Relaxed structures from a DFT study of an O vacancy near the interface of SiO2 on 4H-SiC(1-100)

They can include metastable forms and reference structures, such as a clean host or a free molecule. Learned potentials proposed many of the starting structures, and made any amorphous part.

A periodic cell (C80H4O68Si112, charge +2), relaxed in r2SCAN:
264
Lattice="12.3112 0 0 0 10.0772 0 -0.1149 0.7693 25.09" pbc="T T T"
Si 7.656 5.173 0.14
H 3.078 9.992 0.117
Si 4.536 5.235 0.182
C 4.648 7.126 0.174
C 1.539 7.184 0.238
Si 10.792 5.187 0.3
Si 1.516 5.295 0.307
C 7.755 7.092 0.287
C 10.753 7.078 0.375
Si 3.054 2.777 1.094
C 6.122 4.609 1.07
C 9.185 4.588 1.099
Si 3.092 7.749 1.132
C 6.303 9.558 1.064
C 9.271 9.686 1.122
Si 0.046 2.679 1.151
Si 9.27 2.751 1.219
C 0.015 4.562 1.155
C 3.065 4.656 1.189
Si 6.155 7.668 1.179
Si 0.014 7.785 1.16
Si 9.267 7.778 1.245
C 3.111 9.623 1.151
C -0.005 9.663 1.17
Si 6.169 2.835 1.436
Si 4.681 0.163 1.93
C 4.62 2.071 1.933
Si 1.566 0.199 2.032
C 1.585 2.093 2.026
C 7.702 2.076 2.031
Si 7.743 0.165 2.054
Si 10.799 0.207 2.083
C 10.8 2.104 2.061
Si 0.001 5.218 2.939
Si 9.22 5.234 2.916
C 0 7.117 2.918
C 3.088 7.135 2.915
C 6.164 7.102 2.933
Si 3.071 5.247 2.953
Si 6.144 5.23 2.954
C 9.228 7.127 2.968
C 4.657 9.644 3.745
Si 1.551 2.715 3.814
Si 4.61 2.707 3.829
Si 10.793 2.718 3.835
C 1.539 4.603 3.833
C 4.612 4.589 3.809
C 7.69 4.594 3.804
C 10.759 4.604 3.805
Si 10.789 7.745 3.844
Si 1.541 7.75 3.821
Si 4.612 7.755 3.817
C 1.548 9.638 3.801
C 7.715 9.634 3.817
C 10.781 9.634 3.831
Si 7.708 2.713 3.866
Si 7.702 7.747 3.85
Si 0.015 0.192 4.718
Si 3.094 0.181 4.679
Si 6.168 0.184 4.696
Si 9.252 0.185 4.73
C 0.013 2.089 4.702
C 3.084 2.077 4.682
C 6.157 2.081 4.679
C 9.249 2.083 4.706
Si 1.529 5.232 5.62
Si 4.61 5.23 5.605
Si 7.694 5.233 5.61
Si 10.767 5.235 5.602
C 1.536 7.126 5.597
C 4.618 7.127 5.581
C 7.696 7.124 5.602
C 10.775 7.125 5.604
Si -0.003 2.714 6.489
Si 3.074 2.709 6.479
Si 6.156 2.709 6.474
Si 9.242 2.713 6.504
C -0.017 4.602 6.493
C 3.075 4.598 6.491
C 6.149 4.596 6.463
C 9.236 4.6 6.482
Si -0.003 7.748 6.509
Si 3.077 7.746 6.492
Si 6.157 7.749 6.488
Si 9.24 7.75 6.504
C 0.001 9.636 6.485
C 3.084 9.635 6.457
C 6.162 9.637 6.462
C 9.243 9.638 6.491
C 1.528 2.084 7.349
C 4.619 2.081 7.322
C 7.695 2.085 7.35
C 10.78 2.093 7.391
Si 1.538 10.267 7.372
Si 4.619 10.263 7.354
Si 7.701 10.268 7.373
Si 10.781 10.271 7.398
Si 6.144 5.229 8.248
C 6.164 7.121 8.245
Si -0.028 5.232 8.291
Si 3.073 5.227 8.292
Si 9.232 5.234 8.277
C -0.017 7.124 8.284
C 3.079 7.122 8.267
C 9.234 7.127 8.268
Si 1.511 2.702 9.134
Si 4.616 2.709 9.089
Si 7.687 2.713 9.135
C 1.509 4.592 9.15
C 7.678 4.599 9.1
Si 4.64 7.736 9.149
C 1.525 9.635 9.146
C 4.619 9.62 9.114
C 7.702 9.638 9.138
Si 10.774 2.719 9.195
C 4.627 4.597 9.166
C 10.748 4.61 9.213
Si 1.532 7.748 9.161
Si 7.697 7.753 9.159
Si 10.752 7.754 9.193
C 10.777 9.643 9.169
C 3.075 2.051 9.912
C 6.131 2.074 9.961
C 9.218 2.085 10.025
Si 3.082 10.231 10.012
Si 6.149 10.268 10
C 0.006 2.102 10.104
Si -0.004 10.276 10.085
Si 9.237 10.279 10.053
Si 1.498 5.239 10.928
Si 7.661 5.239 10.857
C 1.533 7.13 10.932
C 4.678 7.116 10.928
C 7.697 7.137 10.936
Si 4.662 5.223 10.992
Si 10.733 5.263 11.032
C 10.727 7.155 10.994
Si 3.053 2.703 11.618
Si 6.082 2.679 11.725
C 3.048 4.59 11.748
Si 9.225 2.69 11.808
C 9.133 4.567 11.786
Si 3.125 7.7 11.781
Si -0.015 7.769 11.815
Si 6.187 7.804 11.833
C 3.089 9.571 11.791
C 6.153 9.678 11.762
C 9.234 9.697 11.838
Si 0 2.759 11.933
C 6.219 4.553 11.861
C -0.031 4.654 11.933
Si 9.19 7.821 11.882
C -0.008 9.631 11.875
C 1.624 2.051 12.644
C 4.529 2.09 12.597
C 7.618 2.118 12.64
C 10.752 2.09 12.719
Si 1.577 10.225 12.682
Si 4.605 10.277 12.658
Si 7.662 10.329 12.683
Si 10.773 10.295 12.796
O 8.702 4.949 13.157
O 3.297 6.923 13.23
O -0.059 7.111 13.315
Si 7.158 4.453 13.539
Si 2.998 5.334 13.463
O 6.39 7.486 13.456
O 8.982 7.561 13.511
Si 0.087 5.513 13.627
H 10.687 2.481 13.746
O 2.128 2.522 13.944
O 7.316 2.838 13.891
Si 3.771 2.769 14.135
H 4.638 9.812 14.06
O 1.569 5.247 14.202
O 1.705 9.71 14.207
O 7.616 9.712 14.193
O 4.01 4.397 14.335
Si 7.658 8.081 14.338
O 10.811 9.825 14.366
O 11.371 5.101 14.802
O 6.632 5.123 14.877
O 4.182 2.062 15.501
Si 1.73 8.989 15.649
O 2.77 7.737 15.712
O 7.634 7.79 15.93
Si 11.165 9.403 15.896
O 0.208 8.503 15.953
O 11.017 3.083 16.433
Si 11.312 4.675 16.362
Si 6.073 5.149 16.394
O 5.027 6.389 16.489
O 9.922 8.687 16.615
O 2.245 10.097 16.729
O 11.511 0.601 16.811
Si 3.928 7.507 16.832
Si 4.173 2.823 16.932
O 5.467 3.764 16.968
O 2.937 3.856 17.108
O 0.425 4.933 17.132
O 10.09 5.415 17.103
O 4.57 8.997 17.138
Si 8.476 8.331 17.243
O 7.378 5.268 17.295
Si 11.685 2.029 17.461
O 0.915 2.429 17.743
Si 3.532 10.142 17.722
Si 1.509 3.937 17.835
O 4.135 1.556 17.95
Si 8.764 5.514 18.023
O 7.702 9.599 17.972
O 3.115 7.091 18.189
O 8.66 7.128 18.356
O 10.995 2.141 18.92
O 8.838 4.346 19.182
O 3.076 9.593 19.186
O 1.762 4.373 19.376
Si 3.191 8.008 19.519
Si 7.936 10.164 19.5
O 9.514 9.753 19.622
O 7.83 1.746 19.829
O 4.684 7.744 20.095
Si 8.533 3.214 20.328
Si 11.262 2.151 20.512
O 1.948 7.63 20.466
O 11.517 8.099 20.506
O 6.93 9.235 20.485
Si 10.576 9.403 20.773
Si 1.172 4.331 20.87
O 0.183 3.06 21.02
Si 6.017 7.936 20.954
O 11.509 10.701 21.025
O 9.882 2.753 21.107
O 0.336 5.71 21.137
O 6.859 6.537 21.054
Si 0.512 7.322 21.129
O 7.812 4.153 21.505
O 2.429 4.133 21.929
O 9.502 9.204 22.002
Si 7.675 5.642 22.135
O 8.948 6.661 22.509
O 5.448 7.967 22.487
O 0.575 7.889 22.645
Si 9.155 8.136 23.104
O 2.984 8.899 23.1
Si 2.758 4.491 23.462
Si 4.511 8.697 23.553
Si 1.449 8.779 23.642
O 5.282 10.171 23.575
O 7.838 1.095 23.72
O 7.176 5.449 23.703
O 0.886 10.322 23.681
O 10.637 0.965 23.85
O 4.126 5.383 23.759
O 1.496 5.421 23.905
H 10.727 5.579 23.966
O 10.4 8.298 24.105
O 7.682 8.656 24.05
Si 6.678 10.263 24.344
Si 12.115 1.083 24.548
O 2.908 3.242 24.544
Si 9.24 1.319 24.562
O 0.016 2.7 24.759
O 9.184 2.924 24.795

A periodic cell (C80H4O68Si112, charge +2), relaxed in r2SCAN:
264
Lattice="12.3112 0 0 0 10.0772 0 -0.1149 0.7693 25.09" pbc="T T T"
H 3.042 10.02 0.14
Si 7.662 5.17 0.162
Si 4.519 5.257 0.17
C 7.772 7.077 0.211
C 1.503 7.181 0.23
C 4.614 7.159 0.15
Si 10.78 5.162 0.328
Si 1.492 5.292 0.306
C 10.752 7.054 0.365
Si 0.014 2.664 1.148
Si 3.027 2.79 1.097
C 6.101 4.616 1.062
C 9.176 4.564 1.12
Si 6.164 7.691 1.079
Si 3.057 7.757 1.125
C 6.21 9.638 1.135
C 9.217 9.672 1.145
Si 9.24 2.734 1.22
C 0.006 4.546 1.169
C 3.049 4.67 1.185
Si 9.238 7.761 1.207
Si 12.298 7.768 1.176
C 3.067 9.631 1.168
C 12.262 9.649 1.174
Si 6.136 2.851 1.459
Si 1.52 0.198 2.036
Si 4.6 0.189 1.998
C 1.557 2.091 2.022
C 4.582 2.088 1.952
C 7.67 2.086 2.049
Si 7.713 0.186 2.086
Si 10.76 0.197 2.089
C 10.77 2.091 2.061
Si -0.012 5.213 2.947
Si 9.207 5.231 2.92
Si 6.13 5.252 2.938
C -0.012 7.112 2.932
C 3.068 7.143 2.909
C 6.159 7.133 2.872
C 9.22 7.124 2.949
Si 3.053 5.256 2.951
Si 1.528 2.718 3.814
Si 4.587 2.725 3.842
Si 10.77 2.717 3.835
C 1.527 4.604 3.837
C 4.599 4.607 3.807
C 7.668 4.606 3.804
C 10.745 4.602 3.811
Si 7.691 7.748 3.829
Si 10.769 7.742 3.842
Si 1.523 7.753 3.827
Si 4.601 7.762 3.798
C 1.52 9.642 3.808
C 7.687 9.637 3.829
C 10.754 9.632 3.838
C 4.62 9.652 3.775
Si 7.684 2.727 3.877
Si -0.011 0.193 4.724
Si 3.062 0.187 4.696
Si 6.142 0.192 4.711
Si 9.229 0.187 4.738
C -0.009 2.09 4.702
C 3.061 2.085 4.687
C 6.134 2.089 4.687
C 9.226 2.086 4.71
Si 1.516 5.235 5.623
Si 4.597 5.239 5.605
Si 7.678 5.24 5.61
Si 10.752 5.236 5.605
C 1.523 7.129 5.601
C 4.608 7.134 5.569
C 7.68 7.129 5.589
C 10.759 7.126 5.605
Si -0.021 2.716 6.49
Si 3.056 2.715 6.485
Si 6.138 2.715 6.482
Si 9.225 2.717 6.508
C -0.03 4.604 6.495
C 3.063 4.603 6.493
C 6.133 4.601 6.465
C 9.219 4.604 6.483
Si 3.065 7.75 6.491
Si -0.019 7.75 6.51
Si 6.144 7.754 6.484
Si 9.224 7.753 6.501
C -0.017 9.639 6.489
C 3.063 9.639 6.467
C 6.144 9.642 6.47
C 9.225 9.641 6.496
C 4.601 2.085 7.326
C 1.511 2.087 7.353
C 7.678 2.088 7.353
C 10.764 2.095 7.393
Si 1.519 10.27 7.38
Si 4.6 10.267 7.361
Si 7.684 10.271 7.379
Si 10.765 10.274 7.403
Si 6.131 5.233 8.249
C 6.153 7.125 8.242
Si 3.062 5.231 8.295
Si 9.22 5.237 8.278
Si 12.271 5.234 8.292
C -0.028 7.127 8.285
C 3.07 7.125 8.267
C 9.221 7.129 8.266
Si 1.497 2.705 9.138
Si 4.603 2.712 9.094
Si 7.674 2.716 9.137
C 7.665 4.602 9.1
C 4.606 9.623 9.119
C 7.689 9.641 9.142
Si 10.762 2.722 9.198
C 1.498 4.595 9.151
C 4.616 4.601 9.168
C 10.737 4.612 9.213
Si 4.629 7.739 9.15
Si 1.522 7.75 9.162
Si 7.685 7.756 9.16
Si 10.741 7.756 9.193
C 1.512 9.637 9.151
C 10.765 9.645 9.173
C 3.062 2.054 9.915
C 6.119 2.077 9.962
C 9.206 2.087 10.025
Si 3.069 10.233 10.017
Si 6.137 10.27 10.003
C -0.006 2.104 10.109
Si -0.014 10.278 10.092
Si 9.225 10.28 10.056
Si 1.49 5.241 10.93
Si 7.653 5.241 10.857
C 1.525 7.132 10.933
C 4.67 7.118 10.928
C 7.688 7.139 10.936
Si 4.654 5.225 10.995
Si 10.726 5.264 11.032
C 10.719 7.157 10.994
Si 3.043 2.704 11.621
Si 6.073 2.68 11.726
C 3.04 4.592 11.75
Si 9.217 2.69 11.808
C 9.128 4.567 11.783
Si 3.117 7.702 11.783
Si -0.023 7.77 11.817
Si 6.179 7.806 11.835
C 3.08 9.573 11.795
C 6.145 9.679 11.764
C 9.227 9.698 11.839
Si -0.008 2.761 11.938
C 6.213 4.554 11.862
C -0.038 4.655 11.934
Si 9.182 7.822 11.882
C -0.014 9.632 11.882
C 4.521 2.092 12.596
C 7.61 2.118 12.638
C 1.617 2.052 12.652
C 10.742 2.091 12.722
Si 1.573 10.225 12.695
Si 4.598 10.279 12.661
Si 7.654 10.33 12.684
Si 10.766 10.295 12.8
O 8.701 4.948 13.153
O 3.29 6.926 13.232
O 12.245 7.111 13.316
Si 7.158 4.452 13.536
Si 2.995 5.336 13.465
O 6.384 7.488 13.457
O 8.976 7.56 13.509
Si 0.083 5.514 13.628
H 10.674 2.482 13.748
O 7.311 2.837 13.889
O 2.126 2.526 13.951
Si 3.771 2.772 14.136
H 4.633 9.815 14.062
O 1.565 5.25 14.203
O 1.718 9.712 14.221
O 7.611 9.712 14.194
O 4.011 4.4 14.332
Si 7.654 8.082 14.34
O 10.816 9.821 14.366
O 11.372 5.097 14.804
O 6.645 5.124 14.876
O 4.201 2.06 15.493
O 2.783 7.73 15.728
Si 1.747 8.986 15.663
O 7.637 7.791 15.93
Si 11.175 9.397 15.895
O 0.223 8.504 15.957
O 11.016 3.086 16.44
Si 11.324 4.676 16.366
Si 6.097 5.147 16.395
O 5.057 6.391 16.473
O 9.938 8.665 16.604
O 11.505 0.599 16.809
Si 3.964 7.508 16.828
O 2.264 10.083 16.754
Si 4.194 2.82 16.925
O 5.484 3.764 16.967
O 2.951 3.846 17.086
O 0.443 4.924 17.128
O 10.114 5.434 17.107
O 4.605 9.002 17.115
Si 8.49 8.332 17.237
O 7.405 5.257 17.291
Si 11.69 2.026 17.459
O 0.927 2.415 17.717
Si 3.569 10.135 17.726
Si 1.526 3.919 17.819
O 4.159 1.555 17.945
Si 8.787 5.523 18.025
O 7.74 9.616 17.958
O 3.197 7.084 18.205
O 8.664 7.135 18.356
O 11.016 2.143 18.923
O 8.874 4.362 19.185
O 3.159 9.578 19.202
O 1.798 4.333 19.362
Si 3.285 7.994 19.538
Si 7.988 10.185 19.483
O 9.564 9.775 19.606
O 7.867 1.763 19.8
O 4.772 7.729 20.131
Si 8.558 3.221 20.319
O 11.637 8.121 20.371
Si 11.278 2.143 20.517
O 2.047 7.596 20.483
O 6.985 9.281 20.474
Si 10.645 9.37 20.725
Si 1.193 4.319 20.85
O 0.201 3.054 21.021
Si 6.092 8.002 21
O 11.532 10.696 21.03
O 9.9 2.756 21.11
O 0.368 5.707 21.08
Si 0.573 7.315 21.067
O 6.935 6.619 21.181
O 7.797 4.139 21.481
O 2.439 4.133 21.925
O 9.626 9.028 21.946
Si 7.78 5.624 22.147
O 9.178 6.463 22.424
O 5.489 8.191 22.508
O 0.573 7.869 22.587
Si 9.322 7.952 23.066
O 2.924 8.898 23.082
Si 2.749 4.498 23.458
Si 1.387 8.764 23.623
Si 4.445 8.767 23.553
O 5.033 10.352 23.648
O 7.262 5.452 23.713
O 0.809 10.301 23.673
O 7.693 1.034 23.792
O 4.115 5.398 23.752
O 10.544 0.916 23.865
O 1.479 5.413 23.905
O 7.932 8.363 23.924
H 10.721 5.514 24.009
O 10.592 8.184 24.053
Si 12.039 1.054 24.546
O 2.905 3.251 24.546
Si 6.333 10.669 24.469
Si 9.153 1.262 24.593
O -0.047 2.673 24.757
O 9.092 2.873 24.804

A periodic cell (C80H4O68Si112, charge +1, net moment 1 μB), relaxed in r2SCAN:
264
Lattice="12.3112 0 0 0 10.0772 0 -0.1149 0.7693 25.09" pbc="T T T"
H 3.075 9.997 0.127
Si 4.556 5.233 0.194
Si 7.634 5.172 0.154
C 4.648 7.134 0.177
C 1.538 7.18 0.242
Si 10.783 5.18 0.307
Si 1.519 5.29 0.313
C 7.757 7.095 0.282
C 10.753 7.072 0.376
Si 6.176 2.718 1.144
Si 3.073 2.767 1.109
C 6.118 4.612 1.082
C 9.181 4.581 1.1
Si 3.094 7.749 1.135
C 6.298 9.568 1.08
C 9.271 9.68 1.127
Si 0.044 2.675 1.159
Si 9.251 2.738 1.232
C 0.013 4.559 1.157
C 3.066 4.655 1.189
Si 6.161 7.674 1.18
Si 0.011 7.78 1.162
Si 9.263 7.776 1.244
C 3.107 9.619 1.159
C -0.006 9.659 1.175
Si 4.669 0.189 1.942
Si 1.565 0.199 2.035
C 1.582 2.091 2.03
C 4.616 2.08 1.962
Si 7.748 0.188 2.061
Si 10.795 0.207 2.084
C 7.707 2.079 2.055
C 10.801 2.102 2.066
Si 0 5.213 2.94
Si 6.14 5.204 2.91
Si 9.211 5.227 2.913
C -0.001 7.114 2.922
C 3.087 7.133 2.918
C 6.163 7.098 2.934
Si 3.076 5.242 2.951
C 9.228 7.123 2.969
Si 1.555 2.711 3.816
Si 4.616 2.697 3.786
Si 7.698 2.704 3.83
Si 10.787 2.714 3.837
C 1.538 4.601 3.834
C 4.613 4.585 3.805
C 7.685 4.591 3.8
C 10.758 4.602 3.806
Si 1.542 7.748 3.819
Si 7.695 7.744 3.844
Si 10.784 7.743 3.841
Si 4.618 7.753 3.811
C 1.546 9.636 3.806
C 4.652 9.642 3.752
C 7.715 9.63 3.821
C 10.779 9.631 3.835
Si 0.013 0.191 4.716
Si 3.095 0.186 4.678
Si 6.166 0.188 4.69
Si 9.247 0.189 4.728
C 0.012 2.087 4.706
C 3.087 2.08 4.687
C 6.155 2.08 4.678
C 9.244 2.084 4.713
Si 1.53 5.229 5.616
Si 4.612 5.223 5.589
Si 7.69 5.227 5.594
Si 10.764 5.231 5.597
C 1.535 7.124 5.599
C 4.617 7.123 5.582
C 7.696 7.12 5.601
C 10.774 7.122 5.606
Si -0.004 2.711 6.487
Si 3.075 2.705 6.469
Si 6.155 2.705 6.458
Si 9.241 2.709 6.496
C -0.018 4.6 6.494
C 3.075 4.596 6.491
C 6.147 4.593 6.461
C 9.233 4.599 6.482
Si -0.004 7.746 6.504
Si 3.079 7.744 6.487
Si 6.157 7.746 6.481
Si 9.237 7.748 6.498
C 0 9.634 6.487
C 3.082 9.633 6.46
C 6.161 9.634 6.463
C 9.243 9.635 6.493
C 4.619 2.079 7.322
Si 4.619 10.261 7.349
C 1.528 2.082 7.353
C 7.692 2.083 7.35
C 10.779 2.092 7.395
Si 1.538 10.266 7.368
Si 7.699 10.266 7.368
Si 10.779 10.27 7.394
Si 6.144 5.226 8.238
C 6.164 7.119 8.245
Si -0.029 5.229 8.286
Si 3.073 5.224 8.285
Si 9.23 5.231 8.269
C -0.017 7.122 8.286
C 3.079 7.12 8.268
C 9.233 7.125 8.268
Si 1.51 2.7 9.13
Si 4.616 2.706 9.082
Si 7.685 2.71 9.127
C 1.509 4.59 9.15
C 7.677 4.598 9.099
Si 4.64 7.734 9.145
C 1.524 9.633 9.148
C 4.619 9.618 9.115
C 7.701 9.636 9.139
Si 10.773 2.717 9.191
C 4.627 4.596 9.166
C 10.747 4.608 9.213
Si 1.532 7.746 9.157
Si 7.696 7.751 9.155
Si 10.751 7.752 9.188
C 10.776 9.641 9.17
C 3.075 2.049 9.912
C 6.131 2.073 9.961
C 9.217 2.083 10.025
Si 3.082 10.229 10.007
Si 6.149 10.266 9.996
Si 9.236 10.277 10.049
C 0.006 2.1 10.106
Si -0.004 10.274 10.082
Si 1.498 5.237 10.923
Si 7.662 5.237 10.852
C 1.533 7.128 10.933
C 4.678 7.115 10.928
C 7.696 7.136 10.937
Si 4.662 5.221 10.986
Si 10.732 5.261 11.027
C 10.727 7.153 10.995
Si 3.053 2.701 11.614
Si 6.082 2.677 11.72
C 3.048 4.588 11.748
Si 9.224 2.689 11.804
C 9.133 4.566 11.786
Si 3.125 7.698 11.778
Si -0.015 7.766 11.813
Si 6.187 7.802 11.83
C 3.089 9.569 11.791
C 6.153 9.676 11.762
C 9.234 9.696 11.838
Si 0 2.757 11.929
C 6.219 4.551 11.86
C -0.032 4.652 11.932
Si 9.19 7.819 11.88
C -0.009 9.629 11.876
C 1.624 2.05 12.643
C 4.529 2.09 12.597
C 7.617 2.117 12.639
C 10.751 2.089 12.719
Si 1.577 10.224 12.679
Si 4.605 10.276 12.655
Si 7.661 10.329 12.679
Si 10.772 10.294 12.793
O 8.702 4.948 13.157
O 3.296 6.923 13.231
O -0.059 7.109 13.316
Si 7.157 4.452 13.534
Si 2.998 5.333 13.458
O 6.391 7.488 13.457
O 8.983 7.561 13.512
Si 0.088 5.51 13.623
H 10.685 2.48 13.745
O 2.128 2.518 13.946
O 7.316 2.838 13.891
Si 3.771 2.769 14.133
H 4.637 9.814 14.059
O 1.569 5.246 14.201
O 1.706 9.711 14.207
O 7.617 9.714 14.193
O 4.008 4.397 14.335
Si 7.66 8.084 14.337
O 10.813 9.827 14.367
O 11.377 5.099 14.804
O 6.63 5.122 14.874
O 4.182 2.066 15.502
Si 1.734 8.991 15.647
O 2.773 7.739 15.714
O 7.637 7.796 15.93
Si 11.168 9.406 15.896
O 0.212 8.506 15.955
O 11.019 3.085 16.44
Si 11.318 4.677 16.365
Si 6.077 5.152 16.392
O 5.031 6.392 16.491
O 9.927 8.688 16.616
O 2.249 10.1 16.726
O 11.515 0.605 16.81
Si 3.931 7.51 16.835
Si 4.174 2.827 16.932
O 5.469 3.767 16.969
O 2.94 3.86 17.114
O 0.428 4.933 17.138
O 10.095 5.421 17.101
O 4.574 9.001 17.136
Si 8.479 8.335 17.244
O 7.385 5.269 17.288
Si 11.689 2.03 17.467
O 0.921 2.429 17.741
Si 3.534 10.145 17.722
Si 1.512 3.938 17.844
O 4.138 1.559 17.949
Si 8.768 5.516 18.023
O 7.712 9.606 17.973
O 3.119 7.095 18.19
O 8.662 7.13 18.353
O 11.004 2.14 18.925
O 8.845 4.344 19.172
O 3.075 9.596 19.184
O 1.766 4.369 19.384
Si 3.193 8.011 19.524
Si 7.941 10.168 19.507
O 9.518 9.755 19.628
O 7.835 1.753 19.827
O 4.689 7.754 20.088
Si 8.534 3.222 20.333
Si 11.265 2.152 20.521
O 1.947 7.631 20.462
O 11.52 8.103 20.507
O 6.929 9.243 20.479
Si 10.573 9.402 20.789
Si 1.179 4.333 20.884
O 0.187 3.062 21.023
Si 6.016 7.946 20.964
O 11.509 10.702 21.029
O 9.885 2.76 21.105
O 0.338 5.713 21.133
O 6.854 6.547 21.055
Si 0.513 7.325 21.137
O 7.814 4.169 21.494
O 2.433 4.137 21.938
O 9.5 9.204 22.01
Si 7.681 5.657 22.141
O 8.96 6.67 22.482
O 5.44 7.99 22.485
O 0.581 7.892 22.645
Si 9.143 8.138 23.119
O 2.983 8.903 23.101
Si 2.764 4.494 23.479
Si 4.51 8.709 23.568
O 5.266 10.193 23.577
O 7.843 1.092 23.719
O 7.183 5.471 23.697
Si 1.451 8.78 23.654
O 0.882 10.32 23.684
O 4.125 5.394 23.762
O 10.636 0.957 23.852
O 1.493 5.421 23.905
H 10.724 5.576 23.971
O 7.692 8.645 24.044
O 10.408 8.285 24.101
Si 6.64 10.34 24.372
Si 12.111 1.079 24.556
Si 9.24 1.316 24.573
O 2.906 3.243 24.55
O 0.014 2.696 24.763
O 9.199 2.919 24.801
